Relaxed crystal structures

Y6Bi17IrO36 (P1), relaxed in r2SCAN:
{"group": "P1", "cell": {"a": 10.526, "b": 10.139, "c": 11.3, "alpha": 90.95, "beta": 90.4, "gamma": 58.64}, "sites": [["Y", "1a", 0, 0, 0], ["Y", "1a", -0.0008, -0.0072, 0.5002], ["Y", "1a", 0.6748, 0.7148, 0.3468], ["Y", "1a", 0.6574, 0.6791, 0.8269], ["Y", "1a", 0.369, 0.3098, 0.6756], ["Y", "1a", 0.3418, 0.3091, 0.1741], ["Ir", "1a", 0.7325, 0.9063, 0.5405], ["Bi", "1a", 0.3089, 0.0872, 0.4552], ["Bi", "1a", 0.4118, 0.6832, 0.5389], ["Bi", "1a", 0.6187, 0.2715, 0.4706], ["Bi", "1a", 0.8883, 0.4052, 0.5429], ["Bi", "1a", 0.1094, 0.5907, 0.463], ["Bi", "1a", 0.3487, 0.551, 0.8947], ["Bi", "1a", 0.9266, 0.7821, 0.7866], ["Bi", "1a", 0.1141, 0.3328, 0.8795], ["Bi", "1a", 0.2678, 0.9217, 0.788], ["Bi", "1a", 0.5835, 0.0714, 0.8983], ["Bi", "1a", 0.792, 0.2819, 0.7937], ["Bi", "1a", 0.0519, 0.219, 0.2121], ["Bi", "1a", 0.6706, 0.4521, 0.1185], ["Bi", "1a", 0.7335, 0.0505, 0.2168], ["Bi", "1a", 0.9086, 0.6562, 0.1045], ["Bi", "1a", 0.2122, 0.7084, 0.2108], ["Bi", "1a", 0.4118, 0.9236, 0.1096], ["O", "1a", 0.4038, 0.4827, 0.5756], ["O", "1a", 0.6775, 0.5381, 0.4702], ["O", "1a", 0.2472, 0.3094, 0.5135], ["O", "1a", 0.871, 0.6814, 0.462], ["O", "1a", 0.5884, 0.1321, 0.5956], ["O", "1a", 0.5462, 0.9297, 0.4508], ["O", "1a", 0.0205, 0.1564, 0.3813], ["O", "1a", 0.9205, 0.8761, 0.6179], ["O", "1a", 0.7805, 0.0206, 0.4134], ["O", "1a", 0.2029, 0.8851, 0.6087], ["O", "1a", 0.1301, 0.7794, 0.3937], ["O", "1a", 0.8522, 0.223, 0.5955], ["O", "1a", 0.0142, 0.1599, 0.8653], ["O", "1a", 0.2914, 0.1756, 0.7749], ["O", "1a", 0.8159, 0.0097, 0.8851], ["O", "1a", 0.514, 0.293, 0.838], ["O", "1a", 0.1602, 0.8138, 0.8762], ["O", "1a", 0.2038, 0.495, 0.8072], ["O", "1a", 0.7222, 0.814, 0.7048], ["O", "1a", 0.7137, 0.4731, 0.9424], ["O", "1a", 0.4701, 0.7019, 0.7131], ["O", "1a", 0.7873, 0.7433, 0.9479], ["O", "1a", 0.8242, 0.4635, 0.7256], ["O", "1a", 0.4491, 0.8089, 0.941], ["O", "1a", 0.733, 0.8332, 0.2064], ["O", "1a", 1.0023, 0.823, 0.122], ["O", "1a", 0.4909, 0.7363, 0.2241], ["O", "1a", 0.1772, 0.9835, 0.127], ["O", "1a", 0.8092, 0.5217, 0.1961], ["O", "1a", 0.8558, 0.2107, 0.1199], ["O", "1a", 0.301, 0.5127, 0.0662], ["O", "1a", 0.2937, 0.1465, 0.2768], ["O", "1a", 0.2209, 0.2508, 0.0396], ["O", "1a", 0.5307, 0.2494, 0.2993], ["O", "1a", 0.5544, 0.142, 0.076], ["O", "1a", 0.1653, 0.5277, 0.2787]]}

Y6Bi17PtO36 (P1), relaxed in r2SCAN:
{"group": "P1", "cell": {"a": 10.221, "b": 10.171, "c": 11.429, "alpha": 90.15, "beta": 89.94, "gamma": 60.88}, "sites": [["Y", "1a", 0, 0, 0], ["Y", "1a", -0.0058, -0.0152, 0.4939], ["Y", "1a", 0.6722, 0.6572, 0.3226], ["Y", "1a", 0.6662, 0.6547, 0.8229], ["Y", "1a", 0.3313, 0.3328, 0.6705], ["Y", "1a", 0.3312, 0.3356, 0.1629], ["Pt", "1a", 0.7634, 0.7793, 0.544], ["Bi", "1a", 0.3135, 0.0997, 0.4657], ["Bi", "1a", 0.384, 0.6966, 0.5477], ["Bi", "1a", 0.6064, 0.2834, 0.448], ["Bi", "1a", 0.9054, 0.37, 0.5321], ["Bi", "1a", 0.0946, 0.5973, 0.4448], ["Bi", "1a", 0.3424, 0.5644, 0.8838], ["Bi", "1a", 0.9296, 0.7811, 0.7898], ["Bi", "1a", 0.0986, 0.3351, 0.8883], ["Bi", "1a", 0.2764, 0.9258, 0.7903], ["Bi", "1a", 0.5609, 0.0857, 0.8823], ["Bi", "1a", 0.7923, 0.2643, 0.7869], ["Bi", "1a", 0.0659, 0.2095, 0.2226], ["Bi", "1a", 0.6582, 0.4273, 0.1054], ["Bi", "1a", 0.7187, 0.0642, 0.2015], ["Bi", "1a", 0.9007, 0.6555, 0.1069], ["Bi", "1a", 0.2072, 0.7266, 0.2029], ["Bi", "1a", 0.4391, 0.9059, 0.1087], ["O", "1a", 0.3232, 0.5327, 0.588], ["O", "1a", 0.7028, 0.4525, 0.4126], ["O", "1a", 0.1679, 0.2776, 0.58], ["O", "1a", 0.8609, 0.697, 0.3824], ["O", "1a", 0.4579, 0.1904, 0.5149], ["O", "1a", 0.5794, 0.7936, 0.4893], ["O", "1a", 0.0675, 0.134, 0.4052], ["O", "1a", 0.9372, 0.806, 0.5778], ["O", "1a", 0.7902, 0.0825, 0.3822], ["O", "1a", 0.1945, 0.8943, 0.616], ["O", "1a", 0.1482, 0.7702, 0.3981], ["O", "1a", 0.8639, 0.1967, 0.5973], ["O", "1a", 0.0253, 0.1504, 0.8681], ["O", "1a", 0.312, 0.1818, 0.8219], ["O", "1a", 0.8266, -0.0013, 0.8763], ["O", "1a", 0.5298, 0.2752, 0.7887], ["O", "1a", 0.1749, 0.811, 0.8847], ["O", "1a", 0.1857, 0.5041, 0.8191], ["O", "1a", 0.7137, 0.8208, 0.7162], ["O", "1a", 0.7035, 0.4528, 0.9304], ["O", "1a", 0.4569, 0.7033, 0.7225], ["O", "1a", 0.8387, 0.6882, 0.9259], ["O", "1a", 0.8105, 0.4525, 0.7104], ["O", "1a", 0.47, 0.8059, 0.9423], ["O", "1a", 0.6845, 0.8146, 0.1652], ["O", "1a", 0.9765, 0.8412, 0.1252], ["O", "1a", 0.4682, 0.7246, 0.2128], ["O", "1a", 0.1693, 0.9953, 0.1318], ["O", "1a", 0.8084, 0.495, 0.1704], ["O", "1a", 0.8241, 0.1851, 0.1152], ["O", "1a", 0.3031, 0.5374, 0.06], ["O", "1a", 0.2741, 0.1958, 0.2903], ["O", "1a", 0.1654, 0.2986, 0.0629], ["O", "1a", 0.5373, 0.2881, 0.2708], ["O", "1a", 0.5302, 0.1811, 0.0512], ["O", "1a", 0.1712, 0.5411, 0.2654]]}

Y6Bi17WO36 (P1), relaxed in r2SCAN:
{"group": "P1", "cell": {"a": 10.373, "b": 10.249, "c": 11.351, "alpha": 90.3, "beta": 89.97, "gamma": 58.88}, "sites": [["Y", "1a", 0, 0, 0], ["Y", "1a", -0.013, 0.0048, 0.4985], ["Y", "1a", 0.6825, 0.6881, 0.3364], ["Y", "1a", 0.6646, 0.6757, 0.8317], ["Y", "1a", 0.3643, 0.3178, 0.6745], ["Y", "1a", 0.3419, 0.3153, 0.1683], ["W", "1a", 0.7165, 0.91, 0.5547], ["Bi", "1a", 0.2896, 0.1028, 0.4505], ["Bi", "1a", 0.3955, 0.6838, 0.554], ["Bi", "1a", 0.5968, 0.3542, 0.3939], ["Bi", "1a", 0.8927, 0.4039, 0.5467], ["Bi", "1a", 0.1049, 0.5976, 0.4568], ["Bi", "1a", 0.3539, 0.5489, 0.8852], ["Bi", "1a", 0.9573, 0.7755, 0.7912], ["Bi", "1a", 0.1023, 0.3388, 0.8829], ["Bi", "1a", 0.267, 0.9322, 0.7869], ["Bi", "1a", 0.5884, 0.0739, 0.8968], ["Bi", "1a", 0.7942, 0.2806, 0.7915], ["Bi", "1a", 0.0579, 0.2172, 0.2056], ["Bi", "1a", 0.6724, 0.438, 0.1125], ["Bi", "1a", 0.7284, 0.0464, 0.2328], ["Bi", "1a", 0.9166, 0.659, 0.1048], ["Bi", "1a", 0.2223, 0.7057, 0.2118], ["Bi", "1a", 0.4191, 0.9232, 0.1104], ["O", "1a", 0.3447, 0.5409, 0.6463], ["O", "1a", 0.6764, 0.5313, 0.4722], ["O", "1a", 0.2261, 0.3162, 0.5225], ["O", "1a", 0.872, 0.6743, 0.4533], ["O", "1a", 0.5818, 0.0919, 0.6176], ["O", "1a", 0.5842, 0.8818, 0.4687], ["O", "1a", 0.0685, 0.1438, 0.4003], ["O", "1a", 0.9197, 0.8709, 0.6146], ["O", "1a", 0.7829, -0.0152, 0.4309], ["O", "1a", 0.1968, 0.909, 0.6075], ["O", "1a", 0.1205, 0.7906, 0.3903], ["O", "1a", 0.868, 0.2196, 0.6037], ["O", "1a", 0.0186, 0.1554, 0.8637], ["O", "1a", 0.2923, 0.1826, 0.7881], ["O", "1a", 0.8247, 0.0053, 0.8753], ["O", "1a", 0.5166, 0.2914, 0.8317], ["O", "1a", 0.1545, 0.8136, 0.8657], ["O", "1a", 0.1943, 0.4918, 0.8246], ["O", "1a", 0.7373, 0.797, 0.6931], ["O", "1a", 0.7181, 0.471, 0.9374], ["O", "1a", 0.4721, 0.7239, 0.7154], ["O", "1a", 0.81, 0.7355, 0.9397], ["O", "1a", 0.8277, 0.4648, 0.7263], ["O", "1a", 0.4565, 0.8078, 0.9474], ["O", "1a", 0.7285, 0.8285, 0.2028], ["O", "1a", 1.0075, 0.8187, 0.1174], ["O", "1a", 0.4791, 0.7499, 0.2309], ["O", "1a", 0.1791, 0.988, 0.1228], ["O", "1a", 0.8106, 0.5112, 0.1915], ["O", "1a", 0.8496, 0.2055, 0.1019], ["O", "1a", 0.3144, 0.514, 0.0651], ["O", "1a", 0.2813, 0.1626, 0.2726], ["O", "1a", 0.1902, 0.2714, 0.0553], ["O", "1a", 0.5172, 0.2069, 0.3061], ["O", "1a", 0.5624, 0.1474, 0.0715], ["O", "1a", 0.1653, 0.5325, 0.2739]]}

Y6Bi17TcO36 (P1), relaxed in r2SCAN:
{"group": "P1", "cell": {"a": 10.404, "b": 10.104, "c": 11.438, "alpha": 90.89, "beta": 91.84, "gamma": 59.48}, "sites": [["Y", "1a", 0, 0, 0], ["Y", "1a", -0.0183, -0.0059, 0.501], ["Y", "1a", 0.6764, 0.6821, 0.3363], ["Y", "1a", 0.6485, 0.6826, 0.8337], ["Y", "1a", 0.3244, 0.3421, 0.6758], ["Y", "1a", 0.3471, 0.3074, 0.1733], ["Tc", "1a", 0.7175, 0.8991, 0.5552], ["Bi", "1a", 0.3376, 0.0974, 0.4639], ["Bi", "1a", 0.4088, 0.687, 0.5378], ["Bi", "1a", 0.598, 0.2775, 0.473], ["Bi", "1a", 0.8844, 0.3939, 0.5451], ["Bi", "1a", 0.0969, 0.5828, 0.4482], ["Bi", "1a", 0.3372, 0.5587, 0.8927], ["Bi", "1a", 0.927, 0.7862, 0.7961], ["Bi", "1a", 0.1048, 0.3272, 0.8953], ["Bi", "1a", 0.2557, 0.9309, 0.7758], ["Bi", "1a", 0.5762, 0.0793, 0.9028], ["Bi", "1a", 0.7799, 0.2902, 0.7971], ["Bi", "1a", 0.0047, 0.2389, 0.2301], ["Bi", "1a", 0.6336, 0.4571, 0.1193], ["Bi", "1a", 0.7412, 0.0438, 0.2268], ["Bi", "1a", 0.9077, 0.6581, 0.1063], ["Bi", "1a", 0.2058, 0.7203, 0.2117], ["Bi", "1a", 0.4002, 0.9291, 0.1037], ["O", "1a", 0.3885, 0.4924, 0.5704], ["O", "1a", 0.6648, 0.5203, 0.4712], ["O", "1a", 0.1867, 0.3536, 0.5156], ["O", "1a", 0.8941, 0.5926, 0.4187], ["O", "1a", 0.4919, 0.1602, 0.5521], ["O", "1a", 0.5599, 0.8761, 0.46], ["O", "1a", -0.0505, 0.2004, 0.3944], ["O", "1a", 0.9118, 0.8699, 0.6208], ["O", "1a", 0.7534, 0.0223, 0.4294], ["O", "1a", 0.1962, 0.8869, 0.5951], ["O", "1a", 0.0758, 0.8354, 0.3553], ["O", "1a", 0.8466, 0.2088, 0.6155], ["O", "1a", 0.0047, 0.1737, 0.8797], ["O", "1a", 0.2571, 0.1976, 0.7704], ["O", "1a", 0.8075, 0.0201, 0.8828], ["O", "1a", 0.4943, 0.2985, 0.8272], ["O", "1a", 0.1469, 0.824, 0.8662], ["O", "1a", 0.1785, 0.5225, 0.8021], ["O", "1a", 0.7072, 0.8222, 0.7133], ["O", "1a", 0.6868, 0.4905, 0.9531], ["O", "1a", 0.4581, 0.7117, 0.7131], ["O", "1a", 0.7864, 0.7473, 0.9505], ["O", "1a", 0.8111, 0.4703, 0.7354], ["O", "1a", 0.4337, 0.8441, 0.9287], ["O", "1a", 0.7343, 0.8183, 0.2096], ["O", "1a", 0.9987, 0.812, 0.1058], ["O", "1a", 0.5098, 0.6959, 0.1906], ["O", "1a", 0.1874, 0.9519, 0.1243], ["O", "1a", 0.8103, 0.4724, 0.2064], ["O", "1a", 0.8606, 0.1813, 0.1345], ["O", "1a", 0.2914, 0.5084, 0.0554], ["O", "1a", 0.3321, 0.1409, 0.2894], ["O", "1a", 0.2474, 0.2133, 0.0385], ["O", "1a", 0.5446, 0.2722, 0.2908], ["O", "1a", 0.5683, 0.1446, 0.0794], ["O", "1a", 0.1751, 0.5199, 0.2749]]}

Y6Bi17TcO36 (P1), relaxed in HSEsol:
{"group": "P1", "cell": {"a": 10.311, "b": 10.003, "c": 11.318, "alpha": 90.91, "beta": 91.83, "gamma": 59.45}, "sites": [["Y", "1a", 0, 0, 0], ["Y", "1a", -0.0193, -0.0057, 0.5012], ["Y", "1a", 0.6759, 0.683, 0.3366], ["Y", "1a", 0.6472, 0.6835, 0.8341], ["Y", "1a", 0.3247, 0.3429, 0.6763], ["Y", "1a", 0.3465, 0.307, 0.1743], ["Tc", "1a", 0.7168, 0.899, 0.5551], ["Bi", "1a", 0.3365, 0.0985, 0.4651], ["Bi", "1a", 0.4083, 0.6872, 0.5374], ["Bi", "1a", 0.598, 0.2773, 0.4732], ["Bi", "1a", 0.8839, 0.3939, 0.5451], ["Bi", "1a", 0.0963, 0.5844, 0.4493], ["Bi", "1a", 0.3367, 0.5584, 0.8945], ["Bi", "1a", 0.9245, 0.7872, 0.7965], ["Bi", "1a", 0.1059, 0.327, 0.8957], ["Bi", "1a", 0.2554, 0.9297, 0.7756], ["Bi", "1a", 0.5752, 0.0798, 0.9038], ["Bi", "1a", 0.7808, 0.2907, 0.798], ["Bi", "1a", 0.0045, 0.2386, 0.2299], ["Bi", "1a", 0.6339, 0.4578, 0.1198], ["Bi", "1a", 0.7414, 0.0431, 0.2273], ["Bi", "1a", 0.9078, 0.6581, 0.1058], ["Bi", "1a", 0.2048, 0.7201, 0.2122], ["Bi", "1a", 0.399, 0.9303, 0.1037], ["O", "1a", 0.3892, 0.4921, 0.569], ["O", "1a", 0.665, 0.5207, 0.4715], ["O", "1a", 0.1868, 0.3548, 0.5155], ["O", "1a", 0.8923, 0.5972, 0.4213], ["O", "1a", 0.4907, 0.1617, 0.551], ["O", "1a", 0.5583, 0.8776, 0.4603], ["O", "1a", -0.0514, 0.2011, 0.3944], ["O", "1a", 0.9085, 0.8733, 0.622], ["O", "1a", 0.7524, 0.0222, 0.4296], ["O", "1a", 0.1955, 0.8828, 0.5953], ["O", "1a", 0.0715, 0.8368, 0.3538], ["O", "1a", 0.8478, 0.2096, 0.6162], ["O", "1a", 0.0053, 0.1741, 0.8795], ["O", "1a", 0.2585, 0.1979, 0.7713], ["O", "1a", 0.8068, 0.0193, 0.8832], ["O", "1a", 0.4939, 0.2991, 0.8289], ["O", "1a", 0.1475, 0.8238, 0.8665], ["O", "1a", 0.1797, 0.5218, 0.8035], ["O", "1a", 0.7076, 0.8216, 0.7138], ["O", "1a", 0.6885, 0.4901, 0.9538], ["O", "1a", 0.4571, 0.7118, 0.7128], ["O", "1a", 0.7849, 0.7491, 0.9509], ["O", "1a", 0.8101, 0.4707, 0.7354], ["O", "1a", 0.4315, 0.8447, 0.9286], ["O", "1a", 0.7353, 0.8183, 0.2096], ["O", "1a", 0.9992, 0.811, 0.1055], ["O", "1a", 0.5108, 0.6962, 0.1895], ["O", "1a", 0.1871, 0.9519, 0.1248], ["O", "1a", 0.8102, 0.4721, 0.2076], ["O", "1a", 0.8603, 0.1825, 0.134], ["O", "1a", 0.2878, 0.5089, 0.0564], ["O", "1a", 0.329, 0.1406, 0.2901], ["O", "1a", 0.2488, 0.2115, 0.0383], ["O", "1a", 0.544, 0.2699, 0.292], ["O", "1a", 0.5678, 0.1444, 0.0803], ["O", "1a", 0.1739, 0.5215, 0.2761]]}

Y6Bi17RhO36 (P1), relaxed in r2SCAN:
{"group": "P1", "cell": {"a": 10.19, "b": 9.98, "c": 11.595, "alpha": 88.46, "beta": 88.5, "gamma": 59.95}, "sites": [["Y", "1a", 0, 0, 0], ["Y", "1a", -0.0135, -0.0094, 0.5], ["Y", "1a", 0.6271, 0.7023, 0.3202], ["Y", "1a", 0.6692, 0.6746, 0.8207], ["Y", "1a", 0.3329, 0.3032, 0.6805], ["Y", "1a", 0.3262, 0.33, 0.1625], ["Rh", "1a", 0.6935, 0.9109, 0.5646], ["Bi", "1a", 0.3166, 0.0865, 0.4491], ["Bi", "1a", 0.3761, 0.694, 0.548], ["Bi", "1a", 0.5998, 0.3086, 0.4453], ["Bi", "1a", 0.9278, 0.3636, 0.5523], ["Bi", "1a", 0.0853, 0.5974, 0.4509], ["Bi", "1a", 0.3447, 0.5646, 0.8861], ["Bi", "1a", 0.9441, 0.79, 0.7815], ["Bi", "1a", 0.0834, 0.3476, 0.8936], ["Bi", "1a", 0.2777, 0.9388, 0.7791], ["Bi", "1a", 0.5729, 0.0854, 0.8927], ["Bi", "1a", 0.7852, 0.2796, 0.7977], ["Bi", "1a", 0.0575, 0.2078, 0.2176], ["Bi", "1a", 0.6545, 0.446, 0.1123], ["Bi", "1a", 0.7185, 0.0714, 0.2134], ["Bi", "1a", 0.8985, 0.6573, 0.1036], ["Bi", "1a", 0.2065, 0.7189, 0.2069], ["Bi", "1a", 0.4237, 0.9237, 0.0903], ["O", "1a", 0.2912, 0.4721, 0.5334], ["O", "1a", 0.6219, 0.5038, 0.4099], ["O", "1a", 0.1397, 0.2802, 0.6234], ["O", "1a", 0.6762, 0.878, 0.4091], ["O", "1a", 0.485, 0.0745, 0.6005], ["O", "1a", 0.4105, 0.8418, 0.4281], ["O", "1a", 0.0846, 0.1368, 0.4262], ["O", "1a", 0.9234, 0.8108, 0.5737], ["O", "1a", 0.8064, 0.1337, 0.3708], ["O", "1a", 0.1811, 0.8862, 0.621], ["O", "1a", 0.1356, 0.7725, 0.3993], ["O", "1a", 0.8646, 0.2004, 0.6145], ["O", "1a", 0.0149, 0.1689, 0.8755], ["O", "1a", 0.3076, 0.1849, 0.8508], ["O", "1a", 0.8279, 0.0187, 0.8726], ["O", "1a", 0.5216, 0.2857, 0.7953], ["O", "1a", 0.1791, 0.8191, 0.8817], ["O", "1a", 0.1925, 0.5175, 0.8036], ["O", "1a", 0.7144, 0.8542, 0.7312], ["O", "1a", 0.7158, 0.4765, 0.9438], ["O", "1a", 0.4696, 0.7221, 0.7083], ["O", "1a", 0.8481, 0.7004, 0.923], ["O", "1a", 0.8239, 0.465, 0.718], ["O", "1a", 0.4594, 0.8274, 0.9236], ["O", "1a", 0.6811, 0.8251, 0.161], ["O", "1a", 0.9799, 0.8378, 0.1305], ["O", "1a", 0.4736, 0.7194, 0.1791], ["O", "1a", 0.1708, 0.9914, 0.1239], ["O", "1a", 0.8022, 0.5025, 0.1956], ["O", "1a", 0.8272, 0.1879, 0.1159], ["O", "1a", 0.2799, 0.541, 0.0554], ["O", "1a", 0.2904, 0.1524, 0.2637], ["O", "1a", 0.1345, 0.3134, 0.0744], ["O", "1a", 0.5192, 0.2908, 0.2821], ["O", "1a", 0.5398, 0.1842, 0.0614], ["O", "1a", 0.1668, 0.5318, 0.2715]]}

Y6Bi17PdO36 (P1), relaxed in r2SCAN:
{"group": "P1", "cell": {"a": 10.295, "b": 10.248, "c": 11.317, "alpha": 89.86, "beta": 89.77, "gamma": 59.6}, "sites": [["Y", "1a", 0, 0, 0], ["Y", "1a", -0.0008, 0.0065, 0.5], ["Y", "1a", 0.6736, 0.6836, 0.3305], ["Y", "1a", 0.67, 0.6723, 0.8294], ["Y", "1a", 0.3525, 0.3348, 0.6732], ["Y", "1a", 0.3283, 0.3383, 0.1718], ["Pd", "1a", 0.6979, 0.9037, 0.5209], ["Bi", "1a", 0.3063, 0.116, 0.4656], ["Bi", "1a", 0.3947, 0.7031, 0.5455], ["Bi", "1a", 0.6126, 0.2825, 0.4617], ["Bi", "1a", 0.8824, 0.4102, 0.5399], ["Bi", "1a", 0.0969, 0.6072, 0.4669], ["Bi", "1a", 0.3408, 0.5663, 0.8933], ["Bi", "1a", 0.918, 0.8054, 0.7652], ["Bi", "1a", 0.1033, 0.3415, 0.8866], ["Bi", "1a", 0.2795, 0.9274, 0.7936], ["Bi", "1a", 0.5706, 0.0892, 0.8884], ["Bi", "1a", 0.793, 0.2818, 0.7952], ["Bi", "1a", 0.0708, 0.2076, 0.2187], ["Bi", "1a", 0.6624, 0.4413, 0.115], ["Bi", "1a", 0.7158, 0.0754, 0.2072], ["Bi", "1a", 0.9125, 0.6624, 0.1003], ["Bi", "1a", 0.2072, 0.7291, 0.2147], ["Bi", "1a", 0.4386, 0.9088, 0.1158], ["O", "1a", 0.3539, 0.5276, 0.5823], ["O", "1a", 0.6646, 0.524, 0.4658], ["O", "1a", 0.2011, 0.3536, 0.524], ["O", "1a", 0.8459, 0.6895, 0.4504], ["O", "1a", 0.5395, 0.1368, 0.5497], ["O", "1a", 0.5395, 0.9027, 0.4208], ["O", "1a", 0.0838, 0.1434, 0.4076], ["O", "1a", 0.8773, 0.9078, 0.5894], ["O", "1a", 0.805, 0.1095, 0.3758], ["O", "1a", 0.192, 0.8981, 0.6257], ["O", "1a", 0.142, 0.7926, 0.3998], ["O", "1a", 0.8488, 0.2287, 0.5977], ["O", "1a", 0.0224, 0.1601, 0.8719], ["O", "1a", 0.3039, 0.1893, 0.799], ["O", "1a", 0.8221, 0.0129, 0.8718], ["O", "1a", 0.5312, 0.2887, 0.8078], ["O", "1a", 0.1771, 0.8149, 0.8873], ["O", "1a", 0.1972, 0.504, 0.8131], ["O", "1a", 0.7056, 0.8336, 0.7138], ["O", "1a", 0.7246, 0.4665, 0.9433], ["O", "1a", 0.4683, 0.7095, 0.7211], ["O", "1a", 0.8348, 0.7149, 0.9267], ["O", "1a", 0.8275, 0.4663, 0.7217], ["O", "1a", 0.472, 0.8146, 0.9468], ["O", "1a", 0.7008, 0.8112, 0.171], ["O", "1a", 0.9814, 0.8374, 0.1269], ["O", "1a", 0.4811, 0.7158, 0.2107], ["O", "1a", 0.1749, 0.9843, 0.1335], ["O", "1a", 0.8146, 0.4846, 0.2015], ["O", "1a", 0.8222, 0.1874, 0.1155], ["O", "1a", 0.2799, 0.5391, 0.0636], ["O", "1a", 0.2899, 0.1759, 0.2841], ["O", "1a", 0.182, 0.2824, 0.0609], ["O", "1a", 0.5285, 0.2882, 0.2839], ["O", "1a", 0.5318, 0.1823, 0.0603], ["O", "1a", 0.1633, 0.5445, 0.2868]]}

Y6Bi17MoO36 (P1), relaxed in r2SCAN:
{"group": "P1", "cell": {"a": 10.508, "b": 10.146, "c": 11.365, "alpha": 90.66, "beta": 90.22, "gamma": 58.69}, "sites": [["Y", "1a", 0, 0, 0], ["Y", "1a", 0.0015, -0.0078, 0.5006], ["Y", "1a", 0.6715, 0.7069, 0.3399], ["Y", "1a", 0.6599, 0.6772, 0.8286], ["Y", "1a", 0.3625, 0.3152, 0.6755], ["Y", "1a", 0.3435, 0.3095, 0.173], ["Mo", "1a", 0.7295, 0.9046, 0.5427], ["Bi", "1a", 0.3089, 0.0874, 0.4527], ["Bi", "1a", 0.4099, 0.6855, 0.5417], ["Bi", "1a", 0.6159, 0.2715, 0.4712], ["Bi", "1a", 0.8878, 0.4034, 0.542], ["Bi", "1a", 0.1057, 0.5904, 0.4603], ["Bi", "1a", 0.3477, 0.5519, 0.8944], ["Bi", "1a", 0.9304, 0.783, 0.7881], ["Bi", "1a", 0.1115, 0.3345, 0.8817], ["Bi", "1a", 0.2689, 0.9236, 0.7886], ["Bi", "1a", 0.5831, 0.074, 0.8995], ["Bi", "1a", 0.7907, 0.2813, 0.7926], ["Bi", "1a", 0.0546, 0.2171, 0.2115], ["Bi", "1a", 0.6702, 0.446, 0.1158], ["Bi", "1a", 0.7345, 0.0489, 0.2187], ["Bi", "1a", 0.9089, 0.6556, 0.1061], ["Bi", "1a", 0.2125, 0.7089, 0.2113], ["Bi", "1a", 0.4133, 0.9225, 0.1079], ["O", "1a", 0.3935, 0.4927, 0.5813], ["O", "1a", 0.6783, 0.5326, 0.4673], ["O", "1a", 0.2487, 0.3094, 0.5107], ["O", "1a", 0.8671, 0.6811, 0.4509], ["O", "1a", 0.5789, 0.1377, 0.5946], ["O", "1a", 0.5483, 0.9227, 0.4444], ["O", "1a", 0.0302, 0.1527, 0.3819], ["O", "1a", 0.9268, 0.8699, 0.6172], ["O", "1a", 0.7833, 0.0277, 0.4166], ["O", "1a", 0.2048, 0.8911, 0.6092], ["O", "1a", 0.13, 0.7788, 0.3941], ["O", "1a", 0.8492, 0.2228, 0.5926], ["O", "1a", 0.0119, 0.1608, 0.8659], ["O", "1a", 0.2862, 0.1794, 0.7751], ["O", "1a", 0.8156, 0.0115, 0.8845], ["O", "1a", 0.5116, 0.2939, 0.8359], ["O", "1a", 0.1603, 0.8145, 0.8762], ["O", "1a", 0.1993, 0.4973, 0.8112], ["O", "1a", 0.7246, 0.814, 0.7105], ["O", "1a", 0.713, 0.4684, 0.9405], ["O", "1a", 0.471, 0.7055, 0.7142], ["O", "1a", 0.7925, 0.7373, 0.9491], ["O", "1a", 0.8226, 0.4632, 0.7236], ["O", "1a", 0.4509, 0.8092, 0.9408], ["O", "1a", 0.7292, 0.8324, 0.2042], ["O", "1a", 1.0019, 0.8233, 0.1221], ["O", "1a", 0.4867, 0.7339, 0.2196], ["O", "1a", 0.1778, 0.9846, 0.1248], ["O", "1a", 0.8071, 0.5182, 0.1921], ["O", "1a", 0.8546, 0.2059, 0.1219], ["O", "1a", 0.3032, 0.5142, 0.0667], ["O", "1a", 0.2932, 0.1473, 0.2748], ["O", "1a", 0.2228, 0.251, 0.0396], ["O", "1a", 0.5319, 0.2455, 0.2996], ["O", "1a", 0.5579, 0.1474, 0.0749], ["O", "1a", 0.169, 0.5266, 0.2784]]}
